Relaxed structures: Fm-3m Pd(110) on P63mc BeO(11-20)

6 cells of Pd(110) on 3 of BeO(11-20), with [1-1-2] along [1-100]; the film is strained by −2.4% and −3.0% in the plane and +3.7% along its normal. The learned potential PET-MAD placed the film on the substrate, for up to three pairs of terminations. DFT then relaxed up to 6 Å on each side of the interface, with the rest of the substrate held and the rest of the film rigid, and the same atoms of each slab alone.

The interface (Be72O72Pd54), relaxed in r2SCAN+rVV10:
198
Lattice="0 4.657 0 -13.0987 0 0 0 0 43.2" pbc="T T F"
O -10.342 0.756 7.588
O -5.976 0.756 7.588
O -1.61 0.756 7.588
O -12.526 3.904 7.589
O -8.159 3.904 7.589
O -3.793 3.904 7.589
Be -8.84 0.61 7.769
Be -4.474 0.61 7.769
Be -0.107 0.61 7.769
Be -11.024 4.052 7.769
Be -6.658 4.052 7.769
Be -2.291 4.052 7.769
O -12.561 1.551 8.884
Be -10.913 1.57 8.852
O -8.194 1.551 8.884
Be -6.546 1.57 8.852
O -3.828 1.551 8.884
Be -2.18 1.57 8.852
Be -13.096 3.09 8.852
O -10.378 3.108 8.883
Be -8.73 3.09 8.852
O -6.012 3.108 8.883
Be -4.364 3.09 8.852
O -1.646 3.108 8.883
O -10.383 0.781 10.242
O -6.017 0.781 10.242
O -1.651 0.781 10.242
O -12.566 3.877 10.242
O -8.2 3.877 10.242
O -3.833 3.877 10.242
Be -8.737 0.772 10.257
Be -4.371 0.772 10.257
Be -0.004 0.772 10.257
Be -10.92 3.886 10.258
Be -6.554 3.886 10.258
Be -2.188 3.886 10.258
O -12.566 1.552 11.579
Be -10.916 1.552 11.579
O -8.2 1.552 11.579
Be -6.549 1.552 11.579
O -3.833 1.552 11.579
Be -2.183 1.552 11.579
O -10.383 3.105 11.579
Be -8.733 3.105 11.579
O -6.016 3.105 11.579
Be -4.366 3.105 11.579
O -1.65 3.105 11.579
Be 0 3.105 11.579
O -10.383 0.776 12.924
Be -8.733 0.776 12.924
O -6.016 0.776 12.924
Be -4.366 0.776 12.924
O -1.65 0.776 12.924
Be 0 0.776 12.924
O -12.566 3.881 12.924
Be -10.916 3.881 12.924
O -8.2 3.881 12.924
Be -6.549 3.881 12.924
O -3.833 3.881 12.924
Be -2.183 3.881 12.924
O -12.566 1.552 14.268
Be -10.916 1.552 14.268
O -8.2 1.552 14.268
Be -6.549 1.552 14.268
O -3.833 1.552 14.268
Be -2.183 1.552 14.268
O -10.383 3.105 14.268
Be -8.733 3.105 14.268
O -6.016 3.105 14.268
Be -4.366 3.105 14.268
O -1.65 3.105 14.268
Be 0 3.105 14.268
O -10.383 0.776 15.612
Be -8.733 0.776 15.612
O -6.016 0.776 15.612
Be -4.366 0.776 15.612
O -1.65 0.776 15.612
Be 0 0.776 15.612
O -12.566 3.881 15.612
Be -10.916 3.881 15.612
O -8.2 3.881 15.612
Be -6.549 3.881 15.612
O -3.833 3.881 15.612
Be -2.183 3.881 15.612
O -12.566 1.552 16.957
Be -10.916 1.552 16.957
O -8.2 1.552 16.957
Be -6.549 1.552 16.957
O -3.833 1.552 16.957
Be -2.183 1.552 16.957
O -10.383 3.105 16.957
Be -8.733 3.105 16.957
O -6.016 3.105 16.957
Be -4.366 3.105 16.957
O -1.65 3.105 16.957
Be 0 3.105 16.957
O -10.379 0.772 18.302
Be -8.734 0.776 18.3
O -6.018 0.778 18.304
Be -4.363 0.781 18.302
O -1.651 0.777 18.297
Be -0.002 0.775 18.304
O -12.563 3.879 18.302
Be -10.921 3.877 18.304
O -8.199 3.881 18.303
Be -6.548 3.882 18.299
O -3.835 3.886 18.296
Be -2.18 3.882 18.301
O -12.563 1.545 19.638
Be -10.925 1.548 19.634
O -8.199 1.549 19.648
Be -6.547 1.558 19.638
O -3.837 1.56 19.638
Be -2.18 1.559 19.637
O -10.381 3.101 19.649
Be -8.738 3.1 19.631
O -6.018 3.111 19.643
Be -4.36 3.112 19.63
O -1.651 3.11 19.631
Be -0.004 3.099 19.646
O -10.371 0.757 21.012
Be -8.734 0.761 21.01
O -6.007 0.775 21.01
Be -4.358 0.778 21.015
O -1.65 0.776 20.992
Be -0.01 0.761 21.03
O -12.556 3.877 21.009
Be -10.932 3.885 21.025
O -8.189 3.887 21.01
Be -6.546 3.897 21.006
O -3.831 3.906 20.99
Be -2.173 3.894 21.024
Be -11.023 1.641 22.176
Be -6.587 1.64 22.226
Be -2.238 1.669 22.208
Be -8.79 2.998 22.184
Be -4.427 3.03 22.174
Be -0.086 2.991 22.239
O -12.538 1.568 22.275
O -8.135 1.59 22.269
O -3.798 1.614 22.264
O -10.321 3.042 22.275
O -5.982 3.077 22.273
O -1.617 3.086 22.261
Pd -8.175 0.833 24.322
Pd -5.902 4.056 24.266
Pd -1.552 0.835 24.406
Pd -3.722 2.4 24.419
Pd -12.49 4.013 24.416
Pd -10.324 2.487 24.451
Pd -5.937 1.643 25.708
Pd -8.089 3.233 25.729
Pd -3.738 0.064 25.76
Pd -10.31 0.151 25.793
Pd -12.497 1.68 25.789
Pd -1.553 3.185 25.78
Pd -8.101 0.903 27.138
Pd -5.928 3.978 27.136
Pd -1.574 0.868 27.221
Pd -3.759 2.406 27.178
Pd -10.286 2.468 27.183
Pd -12.482 4.003 27.226
Pd -10.281 0.126 28.612
Pd -3.768 0.096 28.608
Pd -12.475 1.669 28.622
Pd -5.94 1.66 28.594
Pd -8.105 3.224 28.595
Pd -1.577 3.207 28.621
Pd -8.117 0.889 30.036
Pd -1.567 0.889 30.036
Pd -10.3 2.441 30.036
Pd -3.751 2.441 30.036
Pd -12.483 3.993 30.036
Pd -5.934 3.993 30.036
Pd -10.299 0.114 31.438
Pd -3.75 0.114 31.438
Pd -12.482 1.666 31.438
Pd -5.933 1.666 31.438
Pd -8.116 3.218 31.438
Pd -1.567 3.218 31.438
Pd -8.114 0.889 32.865
Pd -1.564 0.889 32.865
Pd -10.297 2.442 32.865
Pd -3.748 2.442 32.865
Pd -12.48 3.994 32.865
Pd -5.931 3.994 32.865
Pd -10.295 0.113 34.313
Pd -3.745 0.113 34.313
Pd -12.478 1.665 34.313
Pd -5.929 1.665 34.313
Pd -8.112 3.217 34.313
Pd -1.562 3.217 34.313
Pd -8.11 0.889 35.666
Pd -1.561 0.889 35.666
Pd -10.294 2.441 35.666
Pd -3.744 2.441 35.666
Pd -12.477 3.993 35.666
Pd -5.927 3.993 35.666

The strained slab of Fm-3m Pd(110) alone (Pd54), relaxed in r2SCAN+rVV10:
54
Lattice="0 4.657 0 -13.0987 0 0 0 0 25.6" pbc="T T F"
Pd -8.113 0.898 7.166
Pd -1.564 0.898 7.167
Pd -10.297 2.45 7.166
Pd -3.747 2.451 7.166
Pd -12.48 4.003 7.167
Pd -5.93 4.003 7.166
Pd -10.298 0.122 8.51
Pd -3.749 0.122 8.509
Pd -12.481 1.674 8.51
Pd -5.932 1.675 8.508
Pd -8.115 3.227 8.509
Pd -1.565 3.227 8.51
Pd -8.116 0.899 9.955
Pd -1.567 0.898 9.956
Pd -10.299 2.451 9.956
Pd -3.751 2.451 9.956
Pd -12.483 4.003 9.956
Pd -5.933 4.003 9.955
Pd -10.3 0.123 11.38
Pd -3.751 0.122 11.38
Pd -12.483 1.675 11.38
Pd -5.934 1.675 11.38
Pd -8.117 3.227 11.38
Pd -1.568 3.227 11.38
Pd -8.117 0.898 12.804
Pd -1.568 0.898 12.804
Pd -10.3 2.451 12.804
Pd -3.751 2.451 12.804
Pd -12.484 4.003 12.804
Pd -5.934 4.003 12.804
Pd -10.3 0.123 14.206
Pd -3.751 0.123 14.206
Pd -12.483 1.676 14.206
Pd -5.934 1.676 14.206
Pd -8.117 3.228 14.206
Pd -1.567 3.228 14.206
Pd -8.114 0.899 15.633
Pd -1.565 0.899 15.633
Pd -10.298 2.451 15.633
Pd -3.748 2.451 15.633
Pd -12.481 4.004 15.633
Pd -5.931 4.004 15.633
Pd -10.296 0.123 17.081
Pd -3.746 0.123 17.081
Pd -12.479 1.675 17.081
Pd -5.929 1.675 17.081
Pd -8.112 3.227 17.081
Pd -1.563 3.227 17.081
Pd -8.111 0.899 18.433
Pd -1.562 0.899 18.433
Pd -10.294 2.451 18.433
Pd -3.745 2.451 18.433
Pd -12.477 4.003 18.433
Pd -5.928 4.003 18.433
